Relaxed structures from a DFT study of these cases:
- solid Al(C19H36N3)Cl2 (C19H36N3 has SMILES CC(C)N(C(=NC1CCCCC1)[N-]C1CCCCC1)C(C)C); molecular crystal, 2 formula units per primitive cell
- gaseous Al(C19H36N3)Cl2 (C19H36N3 has SMILES CC(C)N(C(=NC1CCCCC1)[N-]C1CCCCC1)C(C)C); 2 formula units per primitive cell

They can include metastable forms, forms that only their symmetry keeps from distorting, and reference structures, such as a clean host or a free molecule. Many lattices were held, and may come from another functional.

The crystal (Al(C19H36N3)Cl2), relaxed in rev-vdW-DF2 with the lattice free:
{"group": "C2/c", "cell": {"a": 18.609, "b": 10.119, "c": 11.775, "beta": 91.92}, "sites": [["Al", "4e", 0, 0.3607, 0.75], ["C", "4e", 0, 0.4108, 0.25], ["C", "8f", 0.0173, 0.2071, 0.359], ["C", "8f", 0.0472, 0.1327, 0.0952], ["C", "8f", 0.0841, 0.1183, 0.3581], ["C", "8f", 0.1144, 0.4602, 0.3636], ["C", "8f", 0.1405, 0.426, 0.9403], ["C", "8f", 0.1659, 0.4386, 0.2662], ["C", "8f", 0.2176, 0.4501, 0.985], ["C", "8f", 0.2312, 0.0264, 0.112], ["C", "8f", 0.2426, 0.4126, 0.3116], ["Cl", "8f", 0.0736, 0.2397, 0.6593], ["H", "8f", 0.0278, 0.2876, 0.4198], ["H", "8f", 0.0356, 0.1104, 0.0048], ["H", "8f", 0.0576, 0.0387, 0.1394], ["H", "8f", 0.0729, 0.0232, 0.3156], ["H", "8f", 0.0961, 0.1937, 0.1005], ["H", "8f", 0.101, 0.0968, 0.4467], ["H", "8f", 0.1032, 0.4154, 0.0109], ["H", "8f", 0.1155, 0.3705, 0.4174], ["H", "8f", 0.1294, 0.166, 0.3165], ["H", "8f", 0.1383, 0.3326, 0.891], ["H", "8f", 0.1464, 0.3562, 0.2119], ["H", "8f", 0.165, 0.4717, 0.7125], ["H", "8f", 0.1766, 0.0058, 0.0776], ["H", "8f", 0.2186, 0.462, 0.541], ["H", "8f", 0.2207, 0.1017, 0.7592], ["H", "8f", 0.2276, 0.1176, 0.1639], ["H", "8f", 0.2362, 0.366, 0.0381], ["H", "8f", 0.2442, 0.3194, 0.3612], ["N", "4e", 0, 0.2764, 0.25], ["N", "8f", 0.041, 0.4895, 0.3214]]}

A free molecule (1 Al, 19 C, 2 Cl, 36 H and 3 N atoms), relaxed in rev-vdW-DF2:
61
pbc="F F F"
H -1.477 -3.599 1.491
H 0.293 -3.647 1.483
H -0.594 -3.329 -0.033
H -1.36 -1.847 3.369
H 0.413 -1.878 3.325
H -0.46 -0.334 3.122
H 3.638 -1.045 1.741
H 2.251 -0.233 2.513
H 2.342 -2.015 2.458
H 3.307 -2.338 -0.455
H 1.986 -3.277 0.264
H 1.714 -2.362 -1.245
H -3.092 -1.486 -4.545
H -3.794 -3.074 -4.187
H 1.387 5.15 1.994
H 2.915 4.963 2.873
H -4.332 -2.354 -1.868
H -5.047 -1.221 -3.026
H -2.041 -3.498 -2.471
H -1.28 -3.113 -4.023
H 3.806 3.485 1.08
H 3.278 5.023 0.38
H 2.494 2.524 3.149
H 1.125 3.446 3.791
H -3.921 -0.001 -1.13
H -3.158 0.373 -2.69
H -0.17 -1.87 -2.142
H -0.917 -0.743 -3.29
H 2.493 3.069 -1.007
H 1.126 3.995 -0.351
H 0.334 1.518 2.388
H -0.163 3.063 1.674
H -1.556 -1.228 1.076
H 2.241 -0.246 -0.05
H -2.176 -1.693 -0.668
H 2.294 1.44 0.844
Cl -0.639 2.215 -3.497
Cl -2.067 3.6 -0.552
N 0.388 -0.834 0.581
N -1.304 0.243 -0.795
N 0.536 1.406 -0.353
C -0.58 -3.138 1.049
C -0.475 -1.407 2.883
C 2.549 -1.092 1.896
C 2.221 -2.348 -0.27
C -3.25 -2.227 -3.739
C 2.217 4.447 2.193
C -4.086 -1.586 -2.626
C -1.889 -2.686 -3.208
C 2.913 4.106 0.872
C 1.655 3.187 2.859
C -3.331 -0.436 -1.954
C -1.138 -1.528 -2.544
C 1.978 3.344 -0.071
C 0.715 2.436 1.911
C -0.58 -1.64 1.368
C 1.85 -1.09 0.533
C -1.974 -0.902 -1.416
C 1.425 2.08 0.596
C -0.103 0.22 -0.153
Al -0.934 2.007 -1.397
